Relaxed structures: Pnma TcP3(100) on I-42d MgSiAs2(100)

4 cells of TcP3(100) on 1 of MgSiAs2(100), with [011] along [010]; the film is strained by +1.7% and −2.8% in the plane and +0.3% along its normal. The learned potential PET-MAD placed the film on the substrate, for up to three pairs of terminations. DFT then relaxed up to 6 Å on each side of the interface, with the rest of the substrate held and the rest of the film rigid, and the same atoms of each slab alone.

The interface (32 As, 16 Mg, 72 P, 16 Si and 24 Tc atoms), relaxed in r2SCAN+rVV10:
160
Lattice="5.9008 0 0 0 10.6697 0 0 0 60.48" pbc="T T F"
As 1.778 7.578 7.329
As 3.775 9.164 7.582
Si 5.88 8.213 8.896
Si 2.552 0.045 8.952
Mg 2.563 5.86 9.089
Mg 0.601 1.802 9.27
As 4.123 1.326 10.241
As 4.724 6.591 10.238
As 1.462 3.968 10.526
As 1.255 9.426 10.461
Si 2.983 2.676 11.814
Si 5.893 5.321 11.832
Mg 2.996 7.977 11.818
Mg 5.717 0.164 11.983
As 4.426 4.001 13.106
As 1.688 1.334 13.319
As 1.262 6.669 13.319
As 4.426 9.336 13.532
Si 2.95 0 14.794
Mg 0 2.667 14.794
Mg 2.95 5.335 14.794
Si 0 8.002 14.794
As 1.475 9.336 16.057
As 4.213 1.334 16.269
As 4.638 6.669 16.269
As 1.475 4.001 16.482
Mg 0 0 17.745
Si 2.95 2.667 17.745
Si 0 5.335 17.745
Mg 2.95 8.002 17.745
As 4.426 4.001 19.007
As 1.688 1.334 19.22
As 1.262 6.669 19.22
As 4.426 9.336 19.432
Si 2.95 0 20.695
Mg 0 2.667 20.695
Mg 2.95 5.335 20.695
Si 0 8.002 20.695
As 1.475 9.336 21.957
As 4.213 1.334 22.17
As 4.638 6.669 22.17
As 1.475 4.001 22.383
Mg 0 0 23.645
Si 2.95 2.667 23.645
Si 0 5.335 23.645
Mg 2.95 8.002 23.645
As 4.426 4.001 24.908
As 1.688 1.334 25.121
As 1.262 6.669 25.121
As 4.439 9.336 25.229
Si 5.889 8.039 26.504
Si 3.004 10.611 26.543
Mg 3.035 5.461 26.619
Mg 5.837 2.645 26.669
As 1.523 9.246 27.729
As 1.17 4.435 28.147
As 4.622 6.952 28.104
As 4.318 1.006 28.16
Mg 3.082 8.326 29.592
Mg 0.244 10.454 29.58
Si 0.043 5.858 29.735
Si 2.294 3.33 29.779
As 2.715 1.074 30.025
As 4.293 4.305 30.37
P 5.78 1.28 31.627
P 2.904 6.54 31.588
P 4.413 9.38 31.552
P 1.372 3.884 31.759
Tc 0.723 6.061 32.364
Tc 3.637 0.793 32.503
Tc 5.082 3.467 32.541
Tc 2.191 8.739 32.474
P 5.862 8.324 32.829
P 1.387 0.263 32.898
P 2.885 2.941 33.034
P 4.388 5.683 32.968
P 1.546 5.566 34.519
P 3.015 8.228 34.521
P 4.489 0.208 34.556
P 0.069 2.859 34.601
P 0.662 0.759 34.945
P 5.087 8.772 34.909
P 2.11 3.472 34.99
P 3.607 6.151 34.961
P 0.779 6.042 36.55
P 3.732 0.693 36.565
P 5.202 3.364 36.584
P 2.258 8.707 36.551
Tc 1.52 0.206 37.064
Tc 2.995 2.874 37.064
Tc 4.471 5.541 37.064
Tc 0.045 8.209 37.064
P 0.787 2.438 37.923
P 2.263 5.106 37.923
P 3.738 7.773 37.923
P 5.213 10.441 37.923
P 3.738 2.435 39.269
P 5.213 5.102 39.269
P 0.788 7.77 39.269
P 2.263 10.437 39.269
Tc 4.471 0.207 40.127
Tc 0.045 2.875 40.127
Tc 1.52 5.542 40.127
Tc 2.996 8.21 40.127
P 0.783 0.686 40.63
P 2.258 3.353 40.63
P 3.733 6.021 40.63
P 5.208 8.688 40.63
P 3.606 0.735 42.253
P 5.081 3.402 42.253
P 0.655 6.07 42.253
P 2.131 8.737 42.253
P 1.545 0.164 42.635
P 3.02 2.831 42.635
P 4.495 5.499 42.635
P 0.069 8.166 42.635
P 4.368 0.215 44.259
P 5.843 2.882 44.259
P 1.418 5.55 44.259
P 2.893 8.217 44.259
Tc 0.679 0.699 44.762
Tc 2.154 3.366 44.762
Tc 3.63 6.033 44.762
Tc 5.105 8.701 44.762
P 2.885 1.131 45.622
P 4.36 3.799 45.622
P 5.835 6.466 45.622
P 1.41 9.134 45.622
P 5.837 1.131 46.967
P 1.411 3.799 46.967
P 2.886 6.466 46.967
P 4.361 9.133 46.967
Tc 3.63 0.7 47.828
Tc 5.105 3.367 47.828
Tc 0.68 6.034 47.828
Tc 2.155 8.702 47.828
P 1.419 0.217 48.33
P 2.894 2.885 48.33
P 4.37 5.552 48.33
P 5.845 8.22 48.33
P 4.456 0.151 49.947
P 0.031 2.819 49.947
P 1.506 5.486 49.947
P 2.981 8.153 49.947
P 0.62 0.719 50.326
P 2.095 3.387 50.326
P 3.571 6.054 50.326
P 5.046 8.722 50.326
P 3.704 0.626 51.986
P 5.179 3.294 51.986
P 0.754 5.961 51.986
P 2.229 8.629 51.986
Tc 1.434 0.184 52.308
Tc 2.909 2.852 52.308
Tc 4.385 5.519 52.308
Tc 5.86 8.187 52.308
P 0.795 2.298 53.209
P 2.27 4.965 53.209
P 3.745 7.633 53.209
P 5.221 10.3 53.209

The strained slab of Pnma TcP3(100) alone (72 P and 24 Tc atoms), relaxed in r2SCAN+rVV10:
96
Lattice="5.9008 0 0 0 10.6697 0 0 0 34.56" pbc="T T F"
P 5.873 1.308 6.416
P 1.448 3.975 6.416
P 2.923 6.643 6.416
P 4.398 9.31 6.416
Tc 3.721 0.763 7.411
Tc 5.196 3.431 7.411
Tc 0.771 6.098 7.41
Tc 2.246 8.765 7.41
P 1.458 0.329 7.754
P 2.933 2.997 7.754
P 4.408 5.664 7.754
P 5.883 8.332 7.754
P 4.538 0.217 9.395
P 0.112 2.884 9.395
P 1.587 5.552 9.395
P 3.062 8.219 9.395
P 0.706 0.784 9.781
P 2.182 3.452 9.781
P 3.656 6.119 9.781
P 5.132 8.786 9.781
P 3.755 0.713 11.403
P 5.23 3.38 11.403
P 0.804 6.048 11.403
P 2.28 8.715 11.403
Tc 1.545 0.218 11.895
Tc 3.02 2.885 11.895
Tc 4.495 5.553 11.895
Tc 0.07 8.22 11.895
P 0.812 2.45 12.754
P 2.287 5.117 12.754
P 3.763 7.785 12.754
P 5.238 10.452 12.754
P 3.763 2.446 14.1
P 5.238 5.114 14.1
P 0.813 7.781 14.1
P 2.288 10.449 14.1
Tc 4.496 0.219 14.958
Tc 0.07 2.886 14.958
Tc 1.545 5.554 14.958
Tc 3.021 8.221 14.958
P 0.807 0.698 15.461
P 2.283 3.365 15.461
P 3.758 6.032 15.461
P 5.233 8.7 15.461
P 3.631 0.746 17.084
P 5.106 3.414 17.084
P 0.68 6.081 17.084
P 2.155 8.749 17.084
P 1.569 0.176 17.466
P 3.045 2.843 17.466
P 4.52 5.51 17.466
P 0.094 8.178 17.466
P 4.393 0.226 19.09
P 5.868 2.893 19.09
P 1.443 5.561 19.09
P 2.918 8.228 19.09
Tc 0.704 0.71 19.593
Tc 2.179 3.377 19.593
Tc 3.654 6.045 19.593
Tc 5.13 8.712 19.593
P 2.91 1.143 20.453
P 4.385 3.81 20.453
P 5.86 6.478 20.453
P 1.435 9.145 20.453
P 5.862 1.143 21.798
P 1.436 3.81 21.798
P 2.911 6.477 21.798
P 4.386 9.145 21.798
Tc 3.655 0.711 22.659
Tc 5.13 3.378 22.659
Tc 0.705 6.046 22.659
Tc 2.18 8.713 22.659
P 1.444 0.229 23.161
P 2.919 2.896 23.161
P 4.395 5.564 23.161
P 5.87 8.231 23.161
P 4.481 0.163 24.778
P 0.056 2.83 24.778
P 1.531 5.497 24.778
P 3.006 8.165 24.778
P 0.645 0.731 25.157
P 2.12 3.398 25.157
P 3.596 6.066 25.157
P 5.071 8.733 25.157
P 3.729 0.638 26.817
P 5.204 3.305 26.817
P 0.779 5.973 26.817
P 2.254 8.64 26.817
Tc 1.459 0.196 27.139
Tc 2.934 2.863 27.139
Tc 4.41 5.531 27.139
Tc 5.885 8.198 27.139
P 0.82 2.309 28.04
P 2.295 4.977 28.04
P 3.77 7.644 28.04
P 5.245 10.311 28.04

The interface (32 As, 16 Mg, 72 P, 16 Si and 24 Tc atoms), relaxed in r2SCAN+rVV10:
160
Lattice="5.9008 0 0 0 10.6697 0 0 0 60.48" pbc="T T F"
Si 5.177 6.379 7.288
As 2.056 1.557 8.771
As 5.108 4.639 8.78
Mg 0.408 10.383 8.889
As 0.957 6.448 8.998
As 4.189 9.03 9.073
Si 2.952 0.053 10.324
Mg 0.185 2.61 10.32
Mg 3.007 5.276 10.321
Si 5.774 7.956 10.511
As 1.447 9.343 11.627
As 4.251 1.348 11.847
As 4.557 6.618 11.962
As 1.49 4.01 12.083
Mg 0 0 13.357
Si 2.95 2.667 13.357
Si 0 5.335 13.357
Mg 2.95 8.002 13.357
As 4.426 4.001 14.62
As 1.688 1.334 14.832
As 1.262 6.669 14.832
As 4.426 9.336 15.045
Si 2.95 0 16.308
Mg 0 2.667 16.308
Mg 2.95 5.335 16.308
Si 0 8.002 16.308
As 1.475 9.336 17.57
As 4.213 1.334 17.783
As 4.638 6.669 17.783
As 1.475 4.001 17.995
Mg 0 0 19.258
Si 2.95 2.667 19.258
Si 0 5.335 19.258
Mg 2.95 8.002 19.258
As 4.426 4.001 20.52
As 1.688 1.334 20.733
As 1.262 6.669 20.733
As 4.426 9.336 20.946
Si 2.95 0 22.208
Mg 0 2.667 22.208
Mg 2.95 5.335 22.208
Si 0 8.002 22.208
As 1.475 9.336 23.471
As 4.213 1.334 23.683
As 4.638 6.669 23.683
As 1.475 4.001 23.896
Mg 0 0 25.159
Si 2.95 2.667 25.159
Si 0 5.335 25.159
Mg 2.95 8.002 25.159
As 4.363 4.059 26.407
As 1.773 1.263 26.609
As 1.287 6.688 26.665
As 4.37 9.263 26.888
Mg 0.066 2.669 27.832
Si 5.885 7.984 28.205
Si 2.884 10.573 28.192
Mg 3.052 5.407 28.26
As 4.304 1.459 29.318
As 1.012 9.726 29.482
As 1.236 4.067 29.564
As 4.952 6.48 29.732
Mg 3.063 8.149 29.785
Si 2.789 2.693 30.607
P 1.806 6.865 31.565
P 4.763 1.53 31.678
P 0.328 4.287 31.669
P 3.463 9.706 31.692
Tc 4.134 3.664 32.499
Tc 5.559 6.41 32.475
Tc 1.281 9.05 32.464
Tc 2.626 1.142 32.605
P 3.312 5.916 32.845
P 0.446 0.554 32.887
P 1.876 3.311 32.987
P 4.906 8.656 32.955
P 2.058 8.499 34.525
P 3.483 0.497 34.62
P 4.98 3.174 34.58
P 0.512 5.878 34.554
P 5.546 1.078 34.946
P 2.609 6.393 34.914
P 1.109 3.788 34.99
P 4.119 9.077 34.973
P 2.741 0.987 36.605
P 4.216 3.653 36.583
P 5.686 6.335 36.577
P 1.266 8.985 36.556
Tc 0.529 0.494 37.072
Tc 2.004 3.162 37.072
Tc 3.479 5.829 37.072
Tc 4.955 8.496 37.072
P 4.222 0.059 37.931
P 5.697 2.726 37.931
P 1.271 5.394 37.931
P 2.747 8.061 37.931
P 1.272 0.056 39.278
P 2.747 2.723 39.278
P 4.222 5.39 39.278
P 5.697 8.058 39.278
Tc 3.48 0.495 40.135
Tc 4.955 3.163 40.135
Tc 0.529 5.83 40.135
Tc 2.004 8.498 40.135
P 5.692 0.974 40.638
P 1.267 3.641 40.638
P 2.742 6.309 40.638
P 4.217 8.976 40.638
P 2.615 1.023 42.262
P 4.09 3.69 42.262
P 5.565 6.358 42.262
P 1.139 9.025 42.262
P 0.553 0.452 42.643
P 2.029 3.119 42.643
P 3.504 5.787 42.643
P 4.979 8.454 42.643
P 3.377 0.502 44.268
P 4.852 3.17 44.268
P 0.427 5.837 44.268
P 1.902 8.505 44.268
Tc 5.589 0.986 44.77
Tc 1.163 3.654 44.77
Tc 2.638 6.321 44.77
Tc 4.113 8.989 44.77
P 1.894 1.419 45.63
P 3.369 4.087 45.63
P 4.844 6.754 45.63
P 0.418 9.422 45.63
P 4.845 1.419 46.975
P 0.42 4.086 46.975
P 1.895 6.754 46.975
P 3.37 9.421 46.975
Tc 2.639 0.987 47.836
Tc 4.114 3.655 47.836
Tc 5.589 6.322 47.836
Tc 1.164 8.99 47.836
P 0.428 0.505 48.338
P 1.903 3.172 48.338
P 3.378 5.84 48.338
P 4.854 8.507 48.338
P 3.465 0.439 49.955
P 4.94 3.107 49.955
P 0.515 5.774 49.955
P 1.99 8.441 49.955
P 5.53 1.007 50.335
P 1.104 3.675 50.335
P 2.579 6.342 50.335
P 4.055 9.009 50.335
P 2.713 0.914 51.994
P 4.188 3.582 51.994
P 5.663 6.249 51.994
P 1.238 8.917 51.994
Tc 0.443 0.472 52.317
Tc 1.918 3.14 52.317
Tc 3.393 5.807 52.317
Tc 4.869 8.475 52.317
P 5.704 2.586 53.218
P 1.279 5.253 53.218
P 2.754 7.92 53.218
P 4.229 10.588 53.218
